Relaxed structures from a DFT study of In on Ga's site at the threading screw (c-type) dislocation in GaN (P63mc)

They can include metastable forms and reference structures, such as a clean host or a free molecule. Learned potentials proposed many of the starting structures, and made any amorphous part.

The defect in the dipole's cell (Ga335InN336, charge -2), relaxed in r2SCAN:
672
Lattice="17.5781 -19.2567 2.5678 20.6375 19.2567 -2.5087 0 0 10.3674" pbc="T T T"
N 15.384 13.299 -1.39
N 16.968 10.533 -1.335
N 23.313 10.569 -1.299
N 24.901 13.331 -1.287
N 20.141 10.552 -1.239
N 18.555 13.309 -1.188
N 21.728 13.326 -1.158
N 23.302 16.093 -0.988
Ga 13.749 8.706 -0.913
Ga 26.521 8.729 -0.884
N 20.127 16.083 -0.948
Ga 15.346 11.457 -0.798
Ga 15.342 5.953 -0.653
Ga 24.916 5.993 -0.673
Ga 16.941 8.704 -0.679
Ga 23.326 8.731 -0.662
Ga 24.927 11.476 -0.728
Ga 20.135 8.716 -0.594
Ga 18.538 11.459 -0.616
Ga 21.731 11.472 -0.593
Ga 16.938 14.21 -0.577
Ga 18.54 5.963 -0.505
Ga 21.732 5.975 -0.51
Ga 20.13 14.214 -0.459
Ga 23.325 14.222 -0.506
Ga 23.329 3.237 -0.354
Ga 16.949 3.215 -0.322
Ga 20.141 3.223 -0.276
N 4.259 3.244 -0.248
Ga 18.52 16.958 -0.244
Ga 21.71 16.965 -0.224
Ga 12.195 0.465 0.027
Ga 15.377 0.469 -0.002
Ga 18.555 0.471 0.01
Ga 21.722 0.482 0.018
N 32.84 3.249 0.012
N 7.5 3.233 0.063
N 9.266 0.391 0.239
Ga 2.642 2.291 0.234
Ga 17.001 -2.284 0.327
Ga 23.374 -2.264 0.38
Ga 5.834 2.289 0.357
Ga 34.465 2.272 0.375
N 28.243 -3.167 0.474
Ga 13.822 -2.283 0.487
N 9.053 5.953 0.507
N 31.237 5.975 0.478
Ga 26.559 -2.229 0.582
Ga 31.264 2.239 0.641
N 29.596 3.229 0.638
N 10.619 8.706 0.699
N 29.658 8.734 0.74
Ga 24.977 -5.006 0.783
N 8.95 -3.146 0.782
N 10.738 3.217 0.814
N 7.433 -5.923 0.924
Ga 12.243 -5.024 0.913
Ga 10.635 -2.244 0.943
Ga 9.052 2.388 0.878
Ga 7.396 5.036 0.877
Ga 32.876 5.022 0.858
N 28.064 5.971 0.933
N 12.219 5.947 0.977
N 13.792 8.697 1.042
Ga 10.651 -7.772 1.146
Ga 26.567 -7.772 1.083
N 31.376 -3.161 1.148
N 26.484 8.735 1.071
Ga 28.148 -4.974 1.184
Ga 8.987 7.785 1.154
N 15.395 11.435 1.154
N 24.902 11.498 1.227
N 5.821 -3.164 1.32
N 26.475 3.182 1.32
Ga 29.713 5.012 1.315
N 15.368 5.921 1.303
N 24.894 5.962 1.28
N 16.964 8.684 1.274
N 23.31 8.724 1.291
N 18.559 11.457 1.337
Ga 29.738 -7.777 1.446
Ga 9.065 -4.986 1.368
N 13.795 3.139 1.444
Ga 10.582 5.028 1.396
N 18.547 5.932 1.45
N 21.724 5.947 1.445
N 20.138 8.704 1.359
N 21.728 11.48 1.36
N 16.991 14.215 1.377
N 23.317 14.252 1.448
Ga 7.479 -7.772 1.502
N 34.534 -3.176 1.506
Ga 29.74 -2.165 1.539
Ga 12.162 7.792 1.54
Ga 28.113 7.796 1.549
N 20.149 14.234 1.494
N 28.253 0.351 1.644
N 16.964 3.167 1.635
N 23.324 3.181 1.608
Ga 13.756 10.54 1.649
Ga 31.324 -5.025 1.676
N 7.169 -0.373 1.668
N 20.144 3.179 1.679
Ga 26.524 10.562 1.72
N 18.571 16.995 1.709
N 21.732 17.002 1.73
Ga 5.88 -5.032 1.789
N 4.177 -0.391 1.809
Ga 28.118 2.288 1.806
Ga 26.526 5.048 1.814
Ga 15.345 7.784 1.843
Ga 15.376 13.256 1.839
Ga 7.402 -2.254 1.894
N 1.044 -0.409 1.855
N 32.921 -0.388 1.9
N 36.098 -0.412 1.913
N 24.954 0.412 1.928
Ga 13.749 5.031 1.873
Ga 24.929 7.808 1.851
Ga 16.953 10.525 1.894
Ga 23.335 10.558 1.93
Ga 24.934 13.315 1.94
N 12.247 0.293 1.982
N 15.404 0.396 1.953
N 18.573 0.419 1.964
N 21.755 0.424 1.971
Ga 18.545 7.788 2
Ga 21.739 7.8 2.004
Ga 20.144 10.542 1.991
Ga 18.551 13.281 2.041
Ga 32.912 -2.3 2.147
N 29.521 -0.284 2.065
Ga 12.228 2.222 2.061
Ga 16.947 5.042 2.101
Ga 23.338 5.051 2.083
Ga 21.74 13.3 2.071
Ga 4.255 -2.28 2.192
N 2.629 2.354 2.19
Ga 20.145 5.048 2.164
Ga 23.333 16.055 2.239
N 15.418 -16.021 2.302
N 18.626 -16.018 2.252
N 17.009 -2.337 2.281
N 20.199 -2.329 2.262
N 23.406 -2.33 2.337
Ga 8.809 0.345 2.313
Ga 15.377 2.29 2.323
Ga 24.945 2.305 2.28
N 5.811 2.381 2.306
N 34.453 2.357 2.333
Ga 20.142 16.042 2.28
N 13.833 -2.36 2.438
Ga 18.561 2.3 2.4
Ga 21.751 2.306 2.394
N 17.011 -13.285 2.506
N 20.219 -13.282 2.514
N 18.608 -5.072 2.488
N 21.806 -5.067 2.535
N 18.611 -10.547 2.611
N 17.011 -7.812 2.635
N 20.211 -7.808 2.62
N 15.416 -5.08 2.588
N 26.653 -2.375 2.55
Ga 2.613 0.464 2.591
Ga 5.724 0.475 2.588
N 31.228 2.424 2.635
N 13.805 -13.278 2.662
N 23.429 -13.286 2.695
N 15.409 -10.547 2.69
N 21.817 -10.545 2.688
N 25.007 -5.054 2.738
Ga 16.998 -0.453 2.703
Ga 20.175 -0.447 2.703
Ga 23.37 -0.434 2.726
Ga 26.576 -0.445 2.701
Ga 31.35 0.531 2.651
Ga 34.509 0.455 2.673
Ga 37.672 0.455 2.664
Ga 17.025 -16.971 2.801
N 13.813 -7.815 2.8
N 23.412 -7.802 2.758
Ga 13.842 -0.459 2.758
N 8.965 2.271 2.833
N 7.424 5.061 2.83
N 32.849 5.079 2.815
N 12.203 -10.534 2.915
N 25.017 -10.549 2.92
N 12.232 -5.09 2.865
N 10.681 -2.421 2.903
N 26.603 -7.796 3.038
Ga 18.613 -3.201 2.981
Ga 21.804 -3.188 3.014
Ga 4.207 3.214 2.979
Ga 15.421 -14.227 3.129
Ga 18.612 -14.219 3.063
N 10.611 -7.77 3.104
N 28.213 -5.058 3.145
Ga 15.441 -3.211 3.071
Ga 10.718 -0.535 3.111
N 9.031 7.767 3.111
Ga 21.798 -14.217 3.151
Ga 17.018 -11.471 3.242
Ga 20.204 -11.464 3.244
Ga 17.026 -5.961 3.208
Ga 20.208 -5.95 3.185
Ga 25.016 -3.156 3.188
Ga 32.856 3.187 3.232
Ga 15.431 -8.72 3.348
Ga 18.614 -8.712 3.261
Ga 21.798 -8.704 3.326
Ga 23.394 -5.938 3.311
N 9.013 -4.991 3.329
Ga 7.38 3.182 3.275
N 29.627 5.035 3.278
Ga 13.83 -11.469 3.394
Ga 23.387 -11.463 3.406
N 29.788 -7.8 3.403
Ga 13.853 -5.976 3.389
Ga 12.302 -3.242 3.369
N 10.626 4.972 3.357
Ga 24.977 -8.703 3.54
N 7.435 -7.753 3.46
N 29.957 -2.436 3.513
N 12.202 7.751 3.499
N 28.066 7.801 3.505
Ga 12.239 -8.709 3.576
Ga 26.565 -5.937 3.603
N 31.425 -5.093 3.624
N 13.793 10.52 3.605
Ga 10.65 -11.473 3.686
Ga 10.656 -5.937 3.732
N 5.851 -4.98 3.747
Ga 28.221 -3.214 3.708
N 27.925 2.242 3.747
Ga 8.979 5.93 3.731
Ga 31.279 5.933 3.707
N 26.49 10.567 3.675
N 13.792 4.986 3.831
N 26.451 5.048 3.766
N 15.376 7.76 3.799
N 24.893 7.809 3.804
N 16.978 10.518 3.847
N 15.412 13.26 3.791
Ga 9.064 -8.7 3.906
Ga 28.152 -8.705 3.871
N 7.436 -2.171 3.853
Ga 29.588 3.188 3.868
Ga 10.572 8.704 3.927
N 20.149 10.543 3.944
N 23.317 10.564 3.883
N 24.905 13.328 3.896
Ga 29.755 -5.96 4.034
Ga 9.084 -3.168 3.986
N 12.238 2.178 4.005
Ga 10.564 3.141 4.006
N 23.299 5.033 4.036
N 18.555 7.773 3.953
N 21.726 7.791 3.957
Ga 29.701 8.713 3.966
N 18.573 13.289 3.995
N 21.737 13.319 4.025
N 33.025 -2.286 4.085
N 4.267 -2.232 4.147
N 16.961 5.011 4.056
N 20.134 5.025 4.117
Ga 7.481 -5.934 4.151
Ga 29.723 -0.637 4.206
N 24.861 2.261 4.231
Ga 12.152 5.935 4.204
Ga 28.1 5.964 4.159
N 20.154 16.072 4.234
N 23.314 16.089 4.195
N 15.374 2.247 4.276
N 21.71 2.272 4.346
Ga 13.749 8.698 4.271
Ga 26.521 8.724 4.3
Ga 31.415 -3.301 4.39
N 18.545 2.264 4.353
Ga 15.357 11.433 4.388
Ga 5.904 -3.178 4.545
N 2.668 0.505 4.542
N 5.862 0.538 4.52
Ga 15.342 5.95 4.531
Ga 24.918 5.983 4.507
Ga 16.945 8.695 4.505
Ga 23.329 8.726 4.52
Ga 24.929 11.473 4.455
N 26.288 -0.605 4.603
N 31.357 0.411 4.608
N 34.557 0.509 4.604
N 37.71 0.498 4.613
Ga 26.502 3.239 4.574
Ga 20.139 8.71 4.59
Ga 18.546 11.446 4.569
Ga 21.736 11.466 4.59
Ga 16.958 14.178 4.612
Ga 34.547 -3.24 4.747
N 13.768 -0.51 4.713
N 16.958 -0.494 4.656
N 20.127 -0.49 4.653
N 23.266 -0.493 4.667
Ga 13.739 3.203 4.666
Ga 18.541 5.96 4.679
Ga 21.734 5.97 4.674
Ga 20.14 14.205 4.724
Ga 23.33 14.219 4.677
N 17.016 -16.912 4.758
Ga 23.324 3.227 4.841
N 18.586 -3.232 4.935
Ga 7.514 -0.404 4.906
N 4.258 3.243 4.936
Ga 16.947 3.214 4.862
Ga 20.138 3.222 4.909
Ga 18.551 16.948 4.934
N 18.61 -14.172 5.017
N 15.384 -3.235 5.027
N 21.786 -3.232 4.969
Ga 32.951 -0.509 5.024
Ga 4.272 -0.449 5.042
Ga 27.887 0.418 4.996
Ga 21.725 16.962 4.959
N 15.411 -14.177 5.084
N 21.806 -14.165 5.104
N 20.203 -5.969 5.139
N 24.999 -3.244 5.148
Ga 1.078 -0.46 5.081
Ga 36.115 -0.467 5.139
N 10.466 -0.406 5.091
N 17.008 -11.442 5.195
N 20.209 -11.438 5.197
N 18.607 -8.705 5.214
N 16.999 -5.97 5.162
Ga 12.195 0.464 5.21
Ga 15.375 0.468 5.181
Ga 18.551 0.469 5.19
Ga 21.715 0.476 5.195
Ga 24.869 0.472 5.185
N 7.499 3.233 5.246
N 32.801 3.206 5.199
N 13.806 -11.442 5.349
N 15.404 -8.706 5.301
N 21.811 -8.708 5.28
N 13.793 -5.965 5.345
N 23.408 -5.974 5.267
N 12.165 -3.208 5.332
N 23.411 -11.449 5.36
N 9.267 0.391 5.421
Ga 2.64 2.29 5.417
Ga 15.414 -16.06 5.533
Ga 18.605 -16.049 5.48
N 12.199 -8.703 5.532
N 25.014 -8.72 5.497
Ga 17 -2.285 5.51
Ga 20.186 -2.281 5.489
Ga 5.833 2.288 5.54
N 10.607 -11.464 5.644
N 26.618 -5.965 5.562
Ga 23.375 -2.266 5.558
Ga 34.454 2.259 5.562
Ga 17.012 -13.304 5.735
Ga 20.196 -13.295 5.743
N 10.592 -5.936 5.691
Ga 18.606 -5.037 5.717
N 28.269 -3.189 5.668
Ga 13.822 -2.284 5.67
N 9.052 5.952 5.69
N 31.222 5.961 5.665
Ga 18.607 -10.546 5.841
N 28.198 -8.731 5.828
Ga 20.202 -7.788 5.85
Ga 15.423 -5.041 5.819
Ga 21.793 -5.031 5.762
Ga 26.568 -2.255 5.788
Ga 31.192 2.249 5.841
N 29.52 3.206 5.818
Ga 13.828 -13.307 5.886
Ga 23.378 -13.299 5.921
Ga 15.422 -10.55 5.919
Ga 21.793 -10.542 5.917
N 9.022 -8.698 5.862
Ga 17.016 -7.794 5.865
N 10.618 8.703 5.883
N 29.658 8.738 5.922
Ga 13.831 -7.796 6.031
Ga 23.387 -7.786 5.986
N 29.802 -5.967 5.991
Ga 24.974 -5.023 5.964
N 8.952 -3.147 5.965
N 10.738 3.218 5.997
Ga 32.861 5.008 6.038
Ga 12.235 -10.552 6.143
Ga 24.979 -10.55 6.147
N 7.435 -5.926 6.107
Ga 12.243 -5.026 6.097
Ga 10.636 -2.244 6.127
Ga 9.052 2.388 6.061
Ga 7.395 5.035 6.061
N 28.055 5.988 6.113
N 12.219 5.947 6.161
N 13.79 8.697 6.227
Ga 10.65 -7.775 6.33
Ga 26.567 -7.779 6.264
N 31.486 -3.259 6.318
Ga 8.985 7.783 6.337
N 26.481 8.744 6.255
N 15.394 11.432 6.341
Ga 28.156 -5 6.365
N 24.9 11.502 6.411
N 5.825 -3.166 6.503
N 26.407 3.297 6.52
Ga 29.689 5.001 6.499
N 15.365 5.922 6.487
N 24.864 6.003 6.459
N 16.962 8.685 6.459
N 20.133 8.709 6.543
N 23.299 8.741 6.473
N 18.554 11.463 6.522
N 21.723 11.487 6.543
Ga 29.741 -7.79 6.632
Ga 9.066 -4.987 6.551
N 13.792 3.14 6.627
Ga 10.581 5.028 6.58
N 18.542 5.935 6.633
N 21.714 5.956 6.628
N 16.979 14.222 6.568
N 23.314 14.254 6.632
Ga 7.48 -7.775 6.686
N 34.592 -3.225 6.699
Ga 29.864 -2.276 6.71
Ga 12.161 7.792 6.724
Ga 28.113 7.807 6.732
N 20.142 14.237 6.678
N 27.511 0.6 6.77
N 16.957 3.169 6.818
N 23.292 3.197 6.793
Ga 13.753 10.542 6.832
Ga 31.359 -5.077 6.873
N 33.233 -0.493 6.933
N 7.173 -0.373 6.851
N 20.129 3.184 6.864
Ga 26.523 10.568 6.904
N 18.553 16.994 6.89
N 21.723 17.003 6.915
Ga 5.882 -5.034 6.972
N 1.079 -0.413 7.035
N 4.19 -0.392 6.992
Ga 27.995 2.308 7.046
Ga 26.495 5.114 7.002
Ga 15.344 7.786 7.027
Ga 24.916 7.833 7.036
Ga 15.368 13.257 7.026
Ga 7.405 -2.254 7.077
N 30.006 -0.445 7.069
N 36.196 -0.424 7.092
N 15.394 0.397 7.136
N 18.546 0.42 7.145
N 21.681 0.428 7.149
N 24.764 0.404 7.131
Ga 13.748 5.031 7.057
Ga 16.951 10.526 7.08
Ga 23.33 10.568 7.115
Ga 24.931 13.319 7.125
N 12.243 0.293 7.165
Ga 12.225 2.222 7.244
Ga 18.542 7.791 7.184
Ga 21.734 7.807 7.187
Ga 20.139 10.548 7.175
Ga 18.542 13.29 7.226
Ga 32.972 -2.336 7.312
Ga 16.944 5.044 7.285
Ga 20.139 5.052 7.348
Ga 23.328 5.063 7.264
Ga 21.734 13.305 7.255
N 18.623 -16.019 7.436
Ga 4.262 -2.281 7.375
N 20.179 -2.332 7.446
Ga 24.921 2.302 7.428
N 2.636 2.355 7.374
Ga 23.327 16.057 7.423
N 15.408 -16.024 7.491
N 17 -2.339 7.465
N 23.362 -2.341 7.518
Ga 8.811 0.346 7.495
Ga 15.373 2.29 7.506
N 34.47 2.342 7.528
N 5.815 2.382 7.49
Ga 20.128 16.044 7.463
N 13.829 -2.361 7.622
Ga 18.551 2.301 7.582
Ga 21.734 2.307 7.574
N 17.007 -13.288 7.69
N 20.217 -13.284 7.697
N 18.601 -5.077 7.671
N 21.793 -5.077 7.717
N 13.792 -13.292 7.842
N 18.608 -10.55 7.794
N 17.007 -7.816 7.818
N 20.206 -7.813 7.804
N 15.412 -5.082 7.772
N 26.583 -2.345 7.76
Ga 2.633 0.465 7.776
Ga 5.732 0.475 7.772
N 31.238 2.587 7.828
N 23.428 -13.289 7.878
N 15.404 -10.553 7.873
N 21.814 -10.549 7.871
N 23.406 -7.81 7.941
N 24.988 -5.068 7.919
Ga 13.836 -0.459 7.942
Ga 16.982 -0.454 7.888
Ga 20.133 -0.449 7.888
Ga 23.26 -0.446 7.913
Ga 26.422 -0.398 7.893
Ga 34.632 0.429 7.861
In 31.638 0.511 7.874
Ga 37.726 0.458 7.851
Ga 17.022 -16.972 7.983
N 13.81 -7.818 7.984
N 12.231 -5.091 8.049
N 8.967 2.272 8.017
N 7.425 5.063 8.014
N 32.874 5.129 7.99
N 25.013 -10.556 8.103
N 12.199 -10.54 8.099
N 10.679 -2.421 8.087
Ga 18.61 -14.22 8.245
N 26.592 -7.814 8.22
Ga 18.601 -3.206 8.164
Ga 21.777 -3.202 8.197
Ga 4.212 3.216 8.163
Ga 15.416 -14.228 8.311
Ga 21.796 -14.219 8.334
N 10.611 -7.77 8.287
N 28.171 -5.098 8.32
Ga 15.435 -3.213 8.255
Ga 10.717 -0.535 8.297
N 9.032 7.769 8.296
Ga 17.015 -11.474 8.425
Ga 20.201 -11.466 8.428
Ga 18.61 -8.716 8.445
Ga 17.021 -5.965 8.392
Ga 20.199 -5.958 8.369
Ga 24.965 -3.172 8.356
Ga 32.897 3.254 8.425
Ga 15.428 -8.724 8.53
Ga 21.793 -8.709 8.51
Ga 23.379 -5.947 8.496
N 9.012 -4.99 8.512
Ga 7.382 3.183 8.459
N 10.627 4.974 8.541
N 29.628 5.065 8.457
Ga 13.825 -11.477 8.576
Ga 23.384 -11.467 8.59
N 7.435 -7.75 8.643
N 29.783 -7.801 8.589
Ga 13.85 -5.979 8.573
Ga 12.3 -3.243 8.553
N 29.853 -2.607 8.643
Ga 24.969 -8.714 8.724
N 12.203 7.755 8.683
N 28.066 7.81 8.689
Ga 12.237 -8.712 8.759
Ga 26.537 -5.962 8.788
N 31.422 -5.102 8.822
N 13.789 10.53 8.789
Ga 10.645 -11.48 8.869
Ga 10.655 -5.937 8.916
N 5.849 -4.978 8.931
Ga 28.123 -3.256 8.87
Ga 29.618 -0.715 8.937
Ga 8.981 5.932 8.915
Ga 31.287 5.95 8.884
N 26.488 10.572 8.859
N 7.434 -2.17 9.037
N 27.98 2.3 9.002
Ga 29.657 3.219 9.045
N 13.793 4.988 9.015
N 26.451 5.074 8.96
N 15.374 7.765 8.983
N 24.889 7.818 8.99
Ga 9.064 -8.698 9.09
Ga 28.148 -8.708 9.054
N 18.551 7.779 9.137
N 21.722 7.797 9.141
Ga 10.573 8.708 9.11
Ga 29.738 -5.954 9.212
Ga 9.082 -3.167 9.17
N 12.239 2.179 9.189
Ga 10.566 3.143 9.19
N 16.961 5.013 9.239
N 23.299 5.044 9.22
Ga 29.702 8.719 9.15
Ga 7.48 -5.932 9.335
N 32.963 -2.252 9.275
N 4.263 -2.231 9.331
N 20.133 5.028 9.301
Ga 28.107 5.974 9.345
N 24.868 2.285 9.391
Ga 12.153 5.938 9.388
N 15.376 2.248 9.46
N 18.548 2.265 9.537
N 21.717 2.274 9.53
Ga 31.355 -3.288 9.571
Ga 5.901 -3.177 9.729
N 2.664 0.505 9.728
N 5.86 0.538 9.705
Ga 26.501 3.261 9.734
N 16.962 -0.492 9.842
N 20.135 -0.486 9.842
N 34.525 0.484 9.82
N 37.701 0.496 9.804
N 17.031 -16.911 9.941
Ga 34.507 -3.214 9.916
N 13.769 -0.509 9.898
N 23.282 -0.487 9.866
N 26.387 -0.472 9.87
Ga 13.74 3.204 9.85
Ga 28.045 0.491 10.021
N 31.297 0.486 10.009
N 18.587 -3.23 10.119
Ga 7.512 -0.404 10.091
N 18.615 -14.169 10.2
N 15.385 -3.233 10.211
N 21.787 -3.229 10.154
Ga 4.269 -0.449 10.228
N 15.418 -14.17 10.266
N 21.808 -14.163 10.288
N 17.001 -5.967 10.346
N 20.204 -5.967 10.323
N 24.999 -3.222 10.319
Ga 1.073 -0.461 10.269
Ga 32.886 -0.468 10.314
Ga 36.106 -0.475 10.329
N 10.466 -0.405 10.276
Ga 24.867 0.515 10.336
N 17.011 -11.438 10.379
N 20.212 -11.436 10.381
N 18.609 -8.703 10.398
N 13.815 -11.424 10.53
N 23.413 -11.447 10.545
N 15.407 -8.699 10.484
N 21.813 -8.705 10.465
N 13.794 -5.962 10.529
N 23.412 -5.966 10.453
N 12.165 -3.206 10.517
Ga 15.431 -16.054 10.713
Ga 18.615 -16.044 10.664
N 12.2 -8.697 10.715
N 25.014 -8.717 10.682
N 26.614 -5.957 10.749
Ga 20.186 -2.28 10.674
N 10.61 -11.449 10.825
Ga 17.019 -13.3 10.919
Ga 20.2 -13.292 10.927
N 10.592 -5.933 10.875
Ga 18.607 -5.035 10.902
Ga 21.794 -5.028 10.948
Ga 18.61 -10.543 11.025
N 9.021 -8.693 11.046
N 28.196 -8.725 11.012
Ga 17.019 -7.79 11.049
Ga 20.204 -7.786 11.035
Ga 15.424 -5.039 11.003
Ga 13.847 -13.282 11.072
Ga 23.38 -13.297 11.106
Ga 15.429 -10.541 11.103
Ga 21.795 -10.539 11.101
Ga 13.832 -7.792 11.214
Ga 23.39 -7.781 11.171
N 29.787 -5.951 11.171
Ga 12.239 -10.544 11.326
Ga 24.98 -10.547 11.332
